Relaxed structures: Fm-3m CaS(100) on P4/nmm CaHI(001)

5 cells of CaS(100) on 5 of CaHI(001), with [03-1] along [120]; the film is strained by −0.2% and −0.2% in the plane and +0.3% along its normal. The learned potential PET-MAD placed the film on the substrate, for up to three pairs of terminations. DFT then relaxed up to 6 Å on each side of the interface, with the rest of the substrate held and the rest of the film rigid, and the same atoms of each slab alone.

The interface (65 Ca, 30 H, 30 I and 35 S atoms), relaxed in r2SCAN+rVV10:
160
Lattice="4.0116 8.0232 0 -8.0232 4.0116 0 0 0 57.6" pbc="T T F"
I -6.014 4.011 6.933
I -2.003 4.011 6.933
I -6.014 8.022 6.933
I -2.003 8.022 6.933
I 2.009 8.022 6.933
Ca -4.01 2.004 8.525
Ca 0.002 2.004 8.525
Ca -4.01 6.016 8.525
Ca 0.002 6.016 8.525
Ca -4.01 10.027 8.525
H -2.008 2.005 9.738
H -8.021 4.011 9.738
H -4.01 4.011 9.738
H 0.002 4.011 9.738
H -6.019 6.017 9.738
H -2.008 6.017 9.738
H 2.004 6.017 9.738
H -4.01 8.023 9.738
H 0.002 8.023 9.738
H -2.008 10.028 9.738
Ca -6.017 4.012 10.95
Ca -2.006 4.012 10.95
Ca 2.006 4.012 10.95
Ca -2.006 8.023 10.95
Ca 2.006 8.023 10.95
I -4.012 2.006 12.522
I 0 2.006 12.522
I -4.012 6.017 12.522
I 0 6.017 12.522
I -4.012 10.029 12.522
I -6.017 4.012 15.706
I -2.006 4.012 15.706
I 2.006 4.012 15.706
I -2.006 8.023 15.706
I 2.006 8.023 15.706
Ca -4.012 2.006 17.278
Ca 0 2.006 17.278
Ca -4.012 6.017 17.278
Ca 0 6.017 17.278
Ca -4.012 10.029 17.278
H 0 0 18.493
H -2.006 2.006 18.493
H -4.012 4.012 18.493
H 0 4.012 18.493
H -6.017 6.017 18.493
H -2.006 6.017 18.493
H 2.006 6.017 18.493
H -4.012 8.023 18.493
H 0 8.023 18.493
H -2.006 10.029 18.493
Ca -6.017 4.012 19.707
Ca -2.006 4.012 19.707
Ca 2.006 4.012 19.707
Ca -2.006 8.023 19.707
Ca 2.006 8.023 19.707
I -4.012 2.006 21.279
I 0 2.006 21.279
I -4.012 6.017 21.279
I 0 6.017 21.279
I -4.012 10.029 21.279
I -6.017 4.012 24.464
I -2.006 4.012 24.464
I 2.006 4.012 24.464
I -2.006 8.023 24.464
I 2.006 8.023 24.464
Ca -4.013 2.008 26.029
Ca -0.002 2.004 26.018
Ca -4.011 6.017 26.043
Ca 0 6.018 26.033
Ca -4.015 10.028 26.045
H -0.006 0.012 27.236
H -2.002 2.007 27.249
H -4.009 4.007 27.232
H -0.004 3.998 27.241
H -6.032 6.014 27.233
H -1.995 6.011 27.223
H 1.994 6.019 27.225
H -4.016 8.018 27.212
H 0.005 8.033 27.229
H -2.003 10.034 27.22
Ca -6.02 4.011 28.441
Ca -2.006 4.013 28.447
Ca 2.003 4.008 28.437
Ca -2.005 8.025 28.43
Ca 2 8.023 28.445
I -4.04 2.022 30.028
I -3.992 6.028 29.972
I 0.004 6.029 30.012
I -4.024 10.004 29.96
I 0.007 1.99 30.073
S -1.605 7.696 33.53
Ca 0.407 1.679 33.648
S -2.393 2.081 33.574
S 0.82 4.483 33.559
S -4.813 5.276 33.584
S -4.007 10.915 33.593
Ca -1.998 4.887 33.666
Ca 1.208 7.292 33.664
Ca -4.405 8.097 33.659
Ca -1.192 10.501 33.654
S 0.407 1.681 36.438
Ca -2.398 2.079 36.423
Ca 0.811 4.483 36.42
S -1.998 4.891 36.434
Ca -4.812 5.285 36.425
S 1.205 7.293 36.434
Ca -1.6 7.697 36.416
S -4.404 8.096 36.434
S -1.196 10.499 36.435
Ca -4.005 10.908 36.427
Ca 0.408 1.677 39.267
S -2.401 2.079 39.267
S 0.809 4.486 39.267
Ca -1.999 4.887 39.267
S -4.808 5.288 39.267
Ca 1.21 7.294 39.267
S -1.598 7.695 39.267
Ca -4.406 8.096 39.267
Ca -1.197 10.503 39.267
S -4.005 10.904 39.267
S 0.408 1.677 42.119
Ca -2.401 2.079 42.119
Ca 0.809 4.486 42.119
S -1.999 4.887 42.119
Ca -4.808 5.288 42.119
S 1.21 7.294 42.119
Ca -1.598 7.695 42.119
S -4.406 8.096 42.119
S -1.197 10.503 42.119
Ca -4.005 10.904 42.119
Ca 0.408 1.677 44.97
S -2.401 2.079 44.97
S 0.809 4.486 44.97
Ca -1.999 4.887 44.97
S -4.808 5.288 44.97
Ca 1.21 7.294 44.97
S -1.598 7.695 44.97
Ca -4.406 8.096 44.97
Ca -1.197 10.503 44.97
S -4.005 10.904 44.97
S 0.41 1.677 47.794
Ca -2.396 2.078 47.829
Ca 0.813 4.485 47.829
S -1.997 4.886 47.794
Ca -4.803 5.287 47.829
S 1.212 7.293 47.794
Ca -1.594 7.694 47.829
S -4.404 8.095 47.794
S -1.195 10.502 47.794
Ca -4.001 10.903 47.829
Ca 0.414 1.675 50.589
Ca -1.993 4.884 50.589
Ca 1.216 7.291 50.589
Ca -4.4 8.093 50.589
Ca -1.191 10.5 50.589
S -2.395 2.078 50.671
S 0.814 4.484 50.671
S -4.802 5.287 50.671
S -1.593 7.694 50.671
S -3.999 10.903 50.671

The strained slab of Fm-3m CaS(100) alone (35 Ca and 35 S atoms), relaxed in r2SCAN+rVV10:
70
Lattice="4.0116 8.0232 0 -8.0232 4.0116 0 0 0 30.24" pbc="T T F"
S -2.402 2.079 6.566
S 0.807 4.486 6.566
S -4.809 5.289 6.566
S -1.6 7.696 6.566
S -4.007 10.905 6.566
Ca 0.406 1.678 6.66
Ca -2.001 4.887 6.66
Ca 1.208 7.294 6.66
Ca -4.408 8.097 6.66
Ca -1.199 10.504 6.66
S 0.404 1.679 9.44
Ca -2.404 2.08 9.418
Ca 0.805 4.487 9.417
S -2.002 4.888 9.439
Ca -4.81 5.289 9.418
S 1.207 7.295 9.44
Ca -1.601 7.696 9.418
S -4.409 8.098 9.44
S -1.2 10.505 9.44
Ca -4.008 10.905 9.418
Ca 0.403 1.68 12.27
S -2.405 2.081 12.27
S 0.804 4.488 12.27
Ca -2.004 4.889 12.27
S -4.812 5.29 12.27
Ca 1.205 7.296 12.27
S -1.603 7.697 12.27
Ca -4.411 8.099 12.27
Ca -1.202 10.505 12.27
S -4.01 10.907 12.27
S 0.403 1.68 15.121
Ca -2.405 2.081 15.121
Ca 0.804 4.488 15.121
S -2.004 4.889 15.121
Ca -4.812 5.29 15.121
S 1.205 7.296 15.121
Ca -1.603 7.697 15.121
S -4.411 8.099 15.121
S -1.202 10.505 15.121
Ca -4.01 10.907 15.121
Ca 0.403 1.68 17.972
S -2.405 2.081 17.972
S 0.804 4.488 17.972
Ca -2.004 4.889 17.972
S -4.812 5.29 17.972
Ca 1.205 7.296 17.972
S -1.603 7.697 17.972
Ca -4.411 8.099 17.972
Ca -1.202 10.505 17.972
S -4.01 10.907 17.972
S 0.405 1.679 20.796
Ca -2.401 2.08 20.831
Ca 0.808 4.487 20.831
S -2.002 4.889 20.796
Ca -4.808 5.29 20.831
S 1.208 7.296 20.796
Ca -1.599 7.696 20.831
S -4.409 8.098 20.796
S -1.199 10.505 20.796
Ca -4.006 10.906 20.831
Ca 0.409 1.677 23.591
Ca -1.998 4.887 23.591
Ca 1.211 7.294 23.591
Ca -4.405 8.096 23.591
Ca -1.196 10.503 23.591
S -2.4 2.08 23.673
S 0.81 4.487 23.673
S -4.806 5.289 23.673
S -1.597 7.696 23.673
S -4.004 10.905 23.673
